Relaxed structures: amorphous Si60Al20B20 oxynitride with 60% N

A learned potential made each cell by melting and quenching, and DFT then relaxed it at 0 K.

A cell of the glass, with its volume free (Al8B8N34O23Si25), relaxed in r2SCAN+rVV10:
98
Lattice="10.3276 0 0 0 10.3276 0 0 0 10.3276" pbc="T T T"
N 7.455 5.097 0.105
Si 9.299 9.332 0.123
N 9.728 7.501 0.198
N 7.643 9.825 0.27
N 5.917 2.015 0.511
Al 8.756 3.537 0.519
N 2.446 3.903 0.464
Si 3.231 9.96 0.74
N 4.846 9.272 0.873
N 3.416 1.327 1.109
B 4.613 2.109 1.095
Si 3.839 4.57 1.051
Al 1.547 2.463 1.158
B 6.22 2.969 1.518
O 10.198 3.218 1.538
N 1.029 6.108 1.579
O 9.438 10.004 1.672
B 7.989 10.116 1.671
B 9.951 6.838 1.766
O 7.479 3.45 1.901
Si 7.453 5.247 1.936
N 4.869 3.381 1.98
N 9.054 5.696 2.108
N 2.035 9.923 2.103
B 2.342 6.365 2.31
N 3.393 5.466 2.379
Al 0.153 4.655 2.518
Si 5.51 9.593 2.498
N 7.066 0.024 2.703
Si 2.978 0.919 2.818
O 10.191 7.871 2.85
N 6.279 5.553 3.037
O 2.441 7.524 2.995
N 2.09 2.312 3.109
Si 1.388 8.718 3.107
O 7.718 7.56 3.417
N 4.354 0.267 3.528
Al 4.668 4.791 3.505
N 5.399 8.368 3.709
Si 6.287 6.936 4.114
N 0.851 4.538 4.174
Si 9.056 7.831 4.214
Si 2.07 3.405 4.366
Al 7.523 0.227 4.549
O 4.756 6.206 4.733
N 1.15 9.068 4.756
N 8.996 9.405 4.829
Si 4.809 9.497 4.85
B 10.275 9.928 4.908
O 0.187 0.95 4.979
O 7.979 1.865 4.994
N 3.571 4.061 5.067
N 9.527 6.536 5.229
Si 0.651 5.681 5.425
N 2.126 6.567 5.601
Si 3.609 5.736 5.739
O 6.963 6.667 5.674
N 6.11 10.15 5.715
O 3.636 8.875 5.791
O 1.773 2.634 5.869
Si 2.135 8.269 5.929
O 8.025 4.216 6.119
Si 8.237 5.854 6.258
Si 0.574 1.624 6.36
Si 8.078 2.603 6.406
Al 3.409 2.857 6.628
O 4.38 1.503 6.818
O 0.423 4.882 6.845
Si 5.778 0.723 7.117
O 4.187 5.922 7.245
O 1.473 0.683 7.317
N 9.579 2.145 7.276
O 6.924 1.953 7.39
N 1.719 8.423 7.589
N 8.843 6.061 7.882
B 10.082 5.345 7.968
N 3.097 3.785 8.164
O 6.071 4.505 8.365
Si 1.268 9.867 8.448
Si 4.407 4.852 8.453
N 5.898 10.292 8.632
O 4.465 8.048 8.78
Si 2.891 8.115 8.846
Si 9.86 1.614 8.922
N 10.031 10.171 9.121
N 0.43 5.012 9.24
Si 1.768 3.727 9.269
Al 8.151 6.643 9.48
O 6.787 7.655 9.513
N 0.928 2.259 9.598
Si 5.702 8.867 9.582
N 2.453 9.585 9.637
Al 6.939 0.987 9.719
B 6.177 4.904 9.702
O 2.306 6.874 9.728
O 8.49 2.119 9.769
N 4.798 5.193 10.113
Si 0.849 6.364 10.21

A cell of the glass, with its volume free (Al8B9N35O23Si25), relaxed in r2SCAN+rVV10:
100
Lattice="10.4758 0 0 0 10.4758 0 0 0 10.4758" pbc="T T T"
O 0.385 0.964 0.446
Si 1.145 10.003 0.386
O 3.758 5.776 0.515
B 5.026 2.138 0.727
N 1.83 4.091 0.698
Si 10.434 4.098 0.731
N 2.801 10.17 0.677
B 2.778 2.947 0.895
Si 6.841 4.248 0.934
N 6.28 5.862 0.932
Si 4.912 6.858 0.943
N 5.193 0.725 1.156
O 9.631 2.746 1.161
O 5.823 3.055 1.305
B 10.145 1.521 1.498
O 0.408 9.13 1.556
Si 3.488 0.684 1.85
B 7.289 6.095 1.927
O 7.259 9.974 1.873
N 2.848 2.233 2.136
B 6.322 0.496 2.194
N 10.432 4.952 2.232
O 7.668 7.341 2.245
N 7.782 4.781 2.349
Al 1.711 5.291 2.399
N 4.509 7.438 2.589
O 2.048 6.977 2.664
N 9.986 0.942 2.791
Si 7.658 8.774 2.946
Si 10.427 9.785 2.971
B 3.165 7.514 3.107
O 3.707 0.018 3.286
N 6.364 1.201 3.404
Si 9.195 4.831 3.374
O 2.512 4.443 3.651
N 9.217 8.851 3.719
Si 2.787 2.867 3.763
O 1.197 9.841 4.025
B 5.685 2.229 4.14
Si 5.155 7.95 4.133
N 6.49 8.942 4.151
O 9.169 6.153 4.31
Al 10.152 1.74 4.486
O 1.512 2.061 4.455
N 4.315 2.587 4.474
N 3.278 8.291 4.509
Si 2.74 9.99 4.451
N 9.359 3.568 4.764
Al 6.956 0.151 4.878
Si 9.544 7.607 4.9
N 6.404 2.936 5.241
O 5.398 6.742 5.176
O 0.652 7.569 5.353
N 8.513 1.091 5.505
Si 7.973 2.759 5.649
N 2.861 0.353 5.896
Si 2.181 7.711 5.866
O 5.79 0.142 6.145
Si 4.873 3.118 6.082
O 8.56 7.863 6.15
O 2.734 3.197 6.272
N 2.894 6.265 6.422
Si 1.962 1.732 6.454
Si 10.093 3.59 6.496
Si 4.663 6.202 6.505
N 0.262 1.985 6.614
O 4.924 4.646 6.594
O 0.486 4.853 7.041
Al 2.29 4.68 7.086
N 8.597 3.204 7.332
N 2.421 8.684 7.274
Al 9.043 1.2 7.376
Si 3.102 10.222 7.508
Si 5.786 0.735 7.636
N 4.956 2.241 7.623
Si 8.339 7.338 7.711
N 7.968 5.767 7.942
N 4.83 7.077 7.934
N 2.483 1.249 8.141
Al 2.984 7.246 8.232
N 7.368 0.69 8.274
O 9.365 10.01 8.251
N 9.865 7.648 8.439
N 7.269 8.575 8.389
B 7.889 9.869 8.383
N 4.707 9.997 8.47
N 2.999 4.103 8.647
Si 3.571 2.505 8.692
Si 5.611 8.304 8.738
B 10.257 8.947 8.707
Si 8.351 4.408 8.768
Al 0.129 6.041 8.783
N 1.831 6.376 9.288
O 0.866 9.338 9.431
N 9.853 4.635 9.693
O 7.358 3.791 9.93
Si 2.661 5.091 9.968
N 3.834 2.48 10.429
N 5.077 8.208 10.379
Al 4.428 9.889 10.381

A cell of the glass, with its volume free (Al9B8N35O23Si25), relaxed in r2SCAN+rVV10:
100
Lattice="10.4982 0 0 0 10.4982 0 0 0 10.4982" pbc="T T T"
O 1.042 1.651 0.077
O 5.943 8.333 0.118
N 4.757 5.765 0.24
O 9.498 7.816 0.244
Si 3.059 5.638 0.262
Al 6.459 2.199 0.396
B 5.426 4.448 0.361
Si 8.851 6.302 0.388
Si 5.412 9.847 0.406
N 3.672 9.872 0.388
B 0.804 0.381 0.551
N 2.622 3.967 0.558
O 7.795 1.987 1.448
O 2.442 6.667 1.402
O 5.987 4.028 1.531
O 0.276 0.332 1.833
B 3.779 10.181 1.787
N 8.496 5.729 1.997
N 5.234 10.309 2.112
Si 2.275 3.876 2.195
N 0.903 4.95 2.68
Al 6.826 4.993 2.729
N 2.761 10.315 2.717
N 1.633 2.485 2.764
Si 1.647 6.566 2.821
Si 1.447 0.83 2.87
Si 7.75 1.912 3.037
O 3.592 4.476 2.955
Si 9.815 5.824 3.039
N 0.145 7.323 3.185
B 5.784 0.05 3.454
N 5.707 6.22 3.627
N 7.206 0.438 3.689
O 9.331 2.394 3.699
Al 0.389 3.414 3.707
N 7.052 3.385 3.761
Si 4.129 5.648 3.964
O 7.369 8.025 4.048
N 2.73 6.68 4.112
B 10.477 8.149 4.414
Al 8.182 9.539 4.418
N 10.05 9.504 4.421
N 9.45 4.948 4.502
B 6.259 7.314 4.453
Al 3.124 10.18 4.458
N 1.394 0.704 4.618
O 4.919 10.416 4.589
Si 8.4 3.564 4.674
B 0.224 0.001 5.231
N 1.065 3.57 5.51
O 4.179 4.967 5.468
Si 2.199 7.457 5.608
N 0.4 7.449 5.661
N 2.974 8.914 5.669
N 5.734 7.625 5.829
Si 1.286 1.83 5.981
Si 10.179 4.44 6.043
N 8.942 3.267 6.22
O 8.204 9.437 6.242
Al 2.889 4.096 6.448
N 0.006 0.726 6.473
Al 4.602 9.308 6.48
N 2.786 2.238 6.639
Al 4.616 6.208 6.87
Si 7.044 8.338 6.875
N 2.729 6.538 6.973
Si 10.02 7.068 7.139
N 8.242 7.072 7.288
Al 9.05 0.117 7.427
N 10.304 5.365 7.43
N 6.913 4.253 7.639
N 6.093 9.547 7.623
O 3.721 10.384 7.638
O 5.255 1.945 7.742
Si 8.134 2.993 7.67
Si 3.619 1.422 7.821
N 7.746 1.373 7.804
O 4.14 4.399 7.757
Si 7.258 5.913 8.199
Si 6.371 0.555 8.342
Si 5.449 3.59 8.251
N 5.714 6.677 8.266
Si 2.092 7.191 8.445
N 0.47 7.754 8.396
O 1.169 3.576 8.824
O 9.12 3.4 8.899
Si 10.324 4.488 8.926
O 9.281 9.752 8.915
O 2.961 8.326 9.219
O 3.212 1.963 9.283
O 2.236 5.916 9.422
Si 10.313 8.75 9.641
N 5.602 3.442 9.886
N 7.456 6.111 9.927
N 6.143 0.591 10.023
Si 2.015 2.783 9.966
Si 5.855 6.855 9.969
B 2.579 9.311 10.126
O 10.071 5.369 10.243
N 1.16 9.66 10.312

A cell of the glass, with its volume free (Al8B8N34O23Si25), relaxed in r2SCAN+rVV10:
98
Lattice="10.3918 0 0 0 10.3918 0 0 0 10.3918" pbc="T T T"
N 4.487 9.387 0.045
Si 8.129 0.83 0.128
N 1.272 1.765 0.121
N 7.857 6.738 0.126
O 2.789 7.157 0.212
N 1.595 9.484 0.221
O 7.7 2.319 0.49
Si 9.471 7.274 0.452
Si 6.036 8.751 0.577
Si 2.1 3.077 0.826
Si 1.9 5.946 0.826
Si 3.053 8.728 0.78
N 9.522 0.25 0.874
N 6.409 4.6 0.887
N 7.301 9.895 0.907
Si 0.808 0.392 1.054
O 3.706 2.879 1.108
N 0.242 6.233 1.182
B 8.674 9.54 1.323
Si 6.78 6.247 1.425
Si 7.153 3.246 1.673
N 5.705 7.6 1.778
N 9.259 8.336 1.772
O 1.402 3.116 2.302
O 5.998 2.321 2.406
N 3.039 8.748 2.503
Si 4.508 2.947 2.55
N 2.056 5.724 2.563
B 0.596 5.968 2.562
N 1.325 0.47 2.666
O 8.342 3.582 2.679
N 7.431 6.125 3.036
N 4.734 4.525 3.133
Al 8.742 7.444 3.229
Al 4.649 8.242 3.288
Si 1.805 1.946 3.368
N 3.53 2.053 3.649
Si 3.355 5.364 3.634
O 10.003 6.018 3.587
Si 1.871 9.492 3.577
Al 8.596 4.815 3.856
Al 5.932 5.631 4.119
O 8.123 8.844 4.14
O 9.394 0.901 4.326
N 4.317 6.735 4.362
O 5.441 9.644 4.424
N 0.388 8.892 4.458
Al 4.183 0.593 4.717
O 2.773 9.98 4.81
N 1.232 2.374 4.904
Si 9.331 9.752 4.858
O 8.991 3.395 5.202
N 2.894 4.818 5.228
Si 10.034 2.087 5.266
O 1.936 7.354 5.344
N 7.4 5.023 5.382
B 0.66 7.816 5.422
Al 6.869 9.066 5.433
Al 2.956 2.984 5.457
Si 3.198 6.426 5.741
O 6.453 7.449 5.837
B 7.769 3.684 5.91
N 4.092 1.704 6.183
O 10.083 7.387 6.253
N 8.433 9.804 6.381
Si 6.915 6.149 6.67
O 9.799 1.628 6.787
N 7.053 2.989 6.917
N 5.587 5.141 7.157
N 3.581 6.897 7.352
Si 4.035 0.732 7.515
N 4.128 9.339 7.491
Si 9.09 0.422 7.577
B 6.15 3.916 7.634
B 3.167 8.282 7.613
Al 9.763 6.746 7.85
O 3.086 4.395 7.974
N 7.915 6.511 7.975
O 1.874 8.529 8
O 0.552 5.493 8.104
Si 4.251 5.543 8.135
O 0.994 2.939 8.192
N 5.546 0.709 8.376
O 2.713 0.987 8.407
Si 6.722 1.937 8.352
O 0.233 0.122 8.494
Si 1.573 4.408 8.62
N 8.121 1.017 8.813
Si 5.218 9.426 8.816
Si 1.295 1.509 8.853
N 6.021 3.412 8.982
B 7.363 7.166 9.17
Si 0.864 8.981 9.172
N 10.009 7.896 9.327
N 6.381 8.243 9.265
O 4.869 5.471 9.653
B 5.75 4.431 10.008
N 1.911 4.496 10.309

A cell of the glass, with its volume free (Al8B9N35O23Si25), relaxed in r2SCAN+rVV10:
100
Lattice="10.4951 0 0 0 10.4951 0 0 0 10.4951" pbc="T T T"
O 10.179 3.122 0.017
O 5.593 0.37 0.342
N 7.685 9.684 0.408
N 8.522 4.651 0.639
O 7.978 7.289 0.552
B 9.883 4.366 0.742
O 1.681 6.873 0.832
N 5.85 5.624 0.912
Si 4.87 7.025 0.94
N 2.127 1.982 1.22
Si 7.538 5.919 1.251
Si 5.222 4.01 1.389
Si 0.61 2.799 1.464
N 0.512 4.6 1.524
Si 6.386 9.915 1.52
N 5.526 8.474 1.575
N 6.485 3.093 1.958
Si 0.896 6.135 2.071
N 3.78 6.973 2.253
O 3.259 9.804 2.384
N 9.853 2.405 2.523
Al 8.119 3.718 2.499
Si 2.839 0.912 2.555
N 10.227 7.264 2.569
N 3.985 4.233 2.718
Si 4.248 8.536 2.743
O 10.053 9.678 2.761
N 7.91 5.674 2.91
N 6.409 0.022 3.123
N 4.159 1.781 3.138
Al 6.011 1.859 3.185
B 0.152 8.504 3.191
Si 3.388 5.734 3.281
O 1.771 5.756 3.388
B 3.732 3.079 3.544
Si 8.815 6.902 3.578
B 8.952 9.694 3.577
O 1.688 0.907 3.69
N 8.081 8.534 3.766
Si 9.417 1.99 4.066
N 7.943 2.831 4.131
N 4.997 8.333 4.3
Si 6.501 9.199 4.301
O 8.86 0.358 4.416
O 0.687 8.528 4.474
O 2.979 3.114 4.853
N 3.834 6.156 4.856
O 9.544 6.538 5.04
O 5.516 3.24 5.093
Al 1.767 1.724 5.185
O 10.488 2.297 5.31
B 4.617 7.286 5.252
Si 7.1 3.227 5.518
Si 0.33 7.369 5.594
B 2.888 5.938 5.939
N 6.671 9.523 5.969
Al 8.003 0.236 6.085
Al 4.17 3.445 6.224
O 7.421 4.644 6.232
N 1.726 6.66 6.162
N 7.413 1.889 6.465
N 4.966 7.244 6.713
N 1.75 1.294 6.955
N 3.471 5.1 7.043
Al 0.281 2.495 7.147
Si 6.304 8.344 7.138
O 9.377 10.43 7.068
O 0.944 4.107 7.244
N 7.559 7.236 7.325
N 10.393 7.984 7.251
B 4.744 5.905 7.398
Si 7.332 5.537 7.591
Al 1.693 7.59 7.748
O 4.678 2.797 7.756
Si 7.745 2.029 8.069
N 2.796 9.11 8.072
Si 2.132 0.265 8.246
O 9.345 2.522 8.198
Si 2.042 4.736 8.229
N 5.699 5.281 8.235
Si 9.059 7.13 8.174
Si 9.983 9.48 8.189
N 8.84 5.469 8.461
O 7.43 0.55 8.635
N 5.721 9.056 8.684
Si 5.453 3.629 8.931
Si 4.128 8.534 8.894
O 0.682 10.282 8.926
N 7.087 3.207 9.037
N 1.824 6.249 8.976
N 9.141 8.453 9.295
O 3.036 1.037 9.387
O 2.197 3.569 9.361
Al 8.769 3.883 9.414
Si 6.577 10.219 9.682
N 3.802 7.361 10.065
Si 3.032 2.459 10.229
B 2.391 6.776 10.181
N 4.52 3.36 10.407
B 8.332 8.482 10.492

A cell of the glass, with its volume free (Al9B8N35O23Si25), relaxed in r2SCAN+rVV10:
100
Lattice="10.4879 0 0 0 10.4879 0 0 0 10.4879" pbc="T T T"
O 5.066 9.327 0.007
N 10.161 1.688 0.224
N 3.94 4.548 0.199
N 1.566 6.173 0.24
B 3.777 3.066 0.37
Si 1.395 7.871 0.516
N 10.159 8.181 0.536
Si 8.585 1.345 0.735
O 4.797 2.39 0.95
N 0.015 4.199 0.852
Al 1.399 1.541 1.013
Si 5.418 4.967 0.99
Al 5.985 8.214 0.98
B 0.974 5.204 1.197
O 5.286 6.595 1.404
N 7.746 7.646 1.441
O 1.509 10.342 1.465
N 8.444 10.345 1.646
Si 9.066 8.779 1.737
B 8.079 6.438 1.949
N 2.366 8.146 1.864
N 8.061 2.407 2.108
Al 6.071 2.542 2.115
B 2.436 9.565 2.099
Al 9.36 3.754 2.335
N 5.732 4.314 2.577
N 1.43 5.242 2.566
N 8.341 5.295 2.591
O 5.457 8.662 2.648
N 1.808 2.31 2.664
N 3.337 10.196 3.037
Al 7.873 0.849 3.091
Al 2.156 6.815 3.083
N 5.92 1.013 3.231
O 9.672 8.473 3.221
Al 5.194 6.98 3.251
Si 1.481 3.766 3.426
Si 4.938 10.034 3.396
Si 6.948 4.918 3.601
Al 2.425 1.065 3.767
O 3.736 6.13 3.81
N 10.295 3.524 4.012
N 6.619 6.496 4.25
N 1.501 7.756 4.518
O 2.667 3.866 4.634
Si 10.378 8.269 4.693
O 7.165 3.777 4.814
N 7.917 0.808 4.912
Si 6.183 0.897 5.004
N 5.47 9.849 5.009
Si 3.611 5.094 5.178
N 0.037 9.896 5.394
N 9.322 7.125 5.522
N 2.511 0.875 5.585
Si 10.086 3.453 5.635
Si 7.563 6.984 5.596
O 4.262 7.778 5.594
O 5.051 4.775 5.847
Si 2.617 7.613 5.769
Si 9.201 0.428 5.928
N 5.061 1.719 6.008
N 2.595 5.955 6.222
B 3.56 1.584 6.282
Si 6.605 4.333 6.332
B 9.288 5.831 6.269
Si 5.335 8.793 6.302
Si 1.478 10.221 6.376
N 9.924 1.975 6.468
N 10.404 4.856 6.543
N 7.862 5.524 6.508
N 6.908 8.178 6.626
N 2.239 8.792 6.954
Si 1.38 5.445 7.315
O 8.623 10.23 7.264
N 3.408 2.309 7.538
B 0.267 1.674 7.609
O 0.904 0.492 7.736
Si 5.171 2.197 7.655
N 6.384 3.384 7.74
O 4.795 9.357 7.732
Si 7.952 8.87 7.871
O 0.966 6.841 8.023
Si 2.174 7.899 8.407
O 0.669 2.658 8.517
N 2.189 4.562 8.547
N 8.988 7.836 8.646
Si 2.36 2.887 8.742
O 5.357 1.087 8.832
O 3.414 6.909 8.95
O 7.033 9.491 9.049
O 8.973 3.819 9.084
Si 5.5 9.983 9.082
Al 7.307 3.428 9.375
O 1.81 8.771 9.69
Si 2.855 5.567 9.781
B 9.559 7.984 9.787
Si 10.14 3.232 9.98
O 7.503 1.812 10.115
N 2.601 2.394 10.319
O 6.632 4.623 10.48
